Relaxed crystal structures

Nd3Co2B2N3 (I4/mmm), relaxed in r2SCAN:
{"group": "I4/mmm", "cell": {"a": 3.628, "c": 19.988}, "sites": [["Nd", "2a", 0, 0, 0], ["Nd", "4e", 0, 0, 0.3709], ["Co", "4d", 0, 0.5, 0.25], ["B", "4e", 0, 0, 0.199], ["N", "2b", 0, 0, 0.5], ["N", "4e", 0, 0, 0.1242]]}

Co2Be3 (Cmcm), relaxed in r2SCAN:
{"group": "Cmcm", "cell": {"a": 2.338, "b": 20.842, "c": 3.578}, "sites": [["Co", "4c", 0, 0.0746, 0.25], ["Co", "4c", 0, 0.7809, 0.25], ["Be", "4c", 0, 0.3776, 0.25], ["Be", "4c", 0, 0.4756, 0.25], ["Be", "4c", 0, 0.6746, 0.25]]}

Ho2Co3Ga5 (Ibam), relaxed in r2SCAN:
{"group": "Ibam", "cell": {"a": 9.571, "b": 12.322, "c": 5.414}, "sites": [["Ho", "8j", 0.2231, 0.3569, 0], ["Co", "4a", 0, 0, 0.25], ["Co", "8j", 0.0853, 0.6491, 0], ["Ga", "4b", 0.5, 0, 0.25], ["Ga", "8g", 0, 0.2056, 0.25], ["Ga", "8j", 0.1813, 0.0872, 0]]}

PrCoGe3 (I4mm), relaxed in r2SCAN:
{"group": "I4mm", "cell": {"a": 4.315, "c": 9.836}, "sites": [["Pr", "2a", 0, 0, 0], ["Co", "2a", 0, 0, 0.3337], ["Ge", "2a", 0, 0, 0.5655], ["Ge", "4b", 0, 0.5, 0.2416]]}

HoCoGe3 (Cmmm), relaxed in r2SCAN:
{"group": "Cmmm", "cell": {"a": 4.06, "b": 21.429, "c": 4.057}, "sites": [["Ho", "4i", 0, 0.1685, 0], ["Co", "4j", 0, 0.3906, 0.5], ["Ge", "4i", 0, 0.4423, 0], ["Ge", "4j", 0, 0.058, 0.5], ["Ge", "4j", 0, 0.2855, 0.5]]}

Sc2Co3Ga5 (Ibam), relaxed in r2SCAN:
{"group": "Ibam", "cell": {"a": 9.236, "b": 12.36, "c": 5.236}, "sites": [["Sc", "8j", 0.2193, 0.3485, 0], ["Co", "4a", 0, 0, 0.25], ["Co", "8j", 0.0769, 0.6535, 0], ["Ga", "4b", 0.5, 0, 0.25], ["Ga", "8g", 0, 0.1991, 0.25], ["Ga", "8j", 0.1927, 0.0803, 0]]}

Ce2Co3Ga5 (Ibam), relaxed in r2SCAN:
{"group": "Ibam", "cell": {"a": 9.873, "b": 12.449, "c": 5.527}, "sites": [["Ce", "8j", 0.2213, 0.3602, 0], ["Co", "4a", 0, 0, 0.25], ["Co", "8j", 0.0947, 0.6461, 0], ["Ga", "4b", 0.5, 0, 0.25], ["Ga", "8g", 0, 0.2102, 0.25], ["Ga", "8j", 0.1696, 0.0916, 0]]}
